Relaxed surfaces of Zr6NiBi2 (P-62m)

Miller indices refer to the conventional cell with roughly a = 7.9 Å, c = 3.7 Å. A slab's termination, or an adsorbate's site, needn't be the most stable one. Unless it was free, the lattice is the bulk crystal's, which may come from another functional.

A (11-20) slab (6 Bi, 3 Ni and 18 Zr atoms), relaxed in r2SCAN with the first 9 atoms held:
27
Lattice="3.7178 0 0 0 13.6323 0 0 0 25.6495" pbc="T T F"
Zr 1.859 1.604 11.435
Zr 1.859 12.028 11.435
Ni 0 0 12.362
Bi 1.859 4.544 12.362
Bi 1.859 9.088 12.362
Zr 0 6.816 13.183
Zr 0 2.697 13.919
Zr 0 10.935 13.919
Zr 1.859 0 14.214
Zr 1.859 5.217 7.674
Zr 1.859 8.415 7.674
Bi 1.859 2.246 8.32
Bi 1.859 11.386 8.32
Ni 0 6.816 8.358
Zr 0 0 9.389
Zr 0 4.109 10.002
Zr 0 9.523 10.002
Zr 1.859 6.816 10.312
Zr 1.859 5.208 15.32
Zr 1.859 8.424 15.32
Bi 1.859 2.301 16.413
Ni 0 6.816 16.36
Bi 1.859 11.332 16.413
Zr 0 0 16.587
Zr 0 4.371 17.604
Zr 0 9.261 17.604
Zr 1.859 6.816 18.142

A (10-10) slab (4 Bi, 2 Ni and 12 Zr atoms), relaxed in r2SCAN:
18
Lattice="3.7178 0 0 0 7.8706 0 0 0 27.2099" pbc="T T F"
Bi 1.859 3.82 7.805
Zr 0 6.205 7.891
Zr 1.859 0.897 8.636
Ni 0 0.106 10.125
Zr 0 3.212 10.215
Zr 1.859 5.977 10.226
Zr 1.859 0.974 11.765
Bi 1.859 3.953 12.522
Zr 0 6.339 12.864
Zr 0 2.404 14.346
Bi 1.859 0.017 14.687
Zr 1.859 4.909 15.445
Zr 1.859 2.042 16.984
Zr 0 7.148 16.995
Ni 0 4.042 17.084
Zr 1.859 4.832 18.574
Zr 0 2.27 19.319
Bi 1.859 7.755 19.405

A (21-30) slab (8 Bi, 4 Ni and 24 Zr atoms), relaxed in r2SCAN with the first 12 atoms held:
36
Lattice="3.7178 0 0 0 20.8237 0 0 0 25.9802" pbc="T T F"
Ni 0 7.437 11.289
Bi 1.859 2.975 12.148
Zr 0 10.38 12.308
Zr 1.859 16.275 12.653
Bi 1.859 19.336 13.007
Zr 1.859 7.787 13.108
Zr 0 5.083 13.328
Zr 1.859 13.124 13.259
Zr 0 0.899 13.384
Ni 0 14.874 13.865
Bi 1.859 10.412 14.724
Zr 0 17.817 14.885
Zr 1.859 1.346 7.65
Bi 1.859 4.346 7.674
Zr 1.859 19.065 8.284
Zr 0 6.606 8.543
Ni 0 20.765 8.647
Bi 1.859 16.291 9.485
Zr 0 2.929 9.723
Zr 1.859 8.742 10.102
Bi 1.859 11.88 10.325
Zr 1.859 0.338 10.561
Zr 1.859 5.608 10.669
Zr 0 18.439 10.777
Zr 0 14.293 10.948
Zr 1.859 2.859 15.186
Zr 0 8.22 15.447
Zr 0 12.608 15.643
Zr 1.859 15.192 15.627
Bi 1.859 5.928 15.703
Zr 1.859 20.482 15.788
Ni 0 1.425 16.511
Zr 0 4.089 17.25
Bi 1.859 17.681 17.37
Zr 0 19.965 18.111
Zr 1.859 1.723 18.206

A (11-21) slab (8 Bi, 4 Ni and 24 Zr atoms), relaxed in r2SCAN with the first 18 atoms held:
36
Lattice="8.7045 0 0 -1.9704 8.4786 0 0 0 24.5378" pbc="T T F"
Zr 3.515 4.425 10.203
Ni 5.146 6.479 10.282
Zr 1.408 1.773 10.846
Zr 7.073 0.525 10.997
Zr -1.089 7.008 10.997
Zr 6.554 3.916 11.351
Zr 2.33 7.27 11.351
Bi 4.352 1.827 11.633
Bi 0.794 4.653 11.633
Zr 5.103 6.424 12.905
Ni 0 0 12.984
Zr 2.996 3.772 13.548
Zr 2.469 0.529 13.699
Zr -0.044 2.525 13.699
Zr 5.889 0.791 14.053
Zr -0.563 5.915 14.053
Bi 5.94 3.826 14.335
Bi 2.382 6.652 14.335
Zr 2.213 2.786 7.823
Ni 3.709 4.67 7.79
Zr 6.561 8.26 8.358
Bi 7.972 2.713 8.473
Zr 6.202 5.149 8.465
Zr 3.612 7.206 8.465
Bi 0.838 8.379 8.473
Zr 5.097 1.971 8.827
Zr 0.766 5.411 8.827
Zr 6.638 8.357 15.599
Ni 1.574 1.981 15.756
Zr 4.631 5.831 16.129
Zr 4.005 2.464 16.261
Zr 1.493 4.458 16.261
Zr 7.499 2.815 16.572
Zr 1.044 7.942 16.572
Bi 5.953 0.266 17.248
Bi -1.089 5.859 17.248
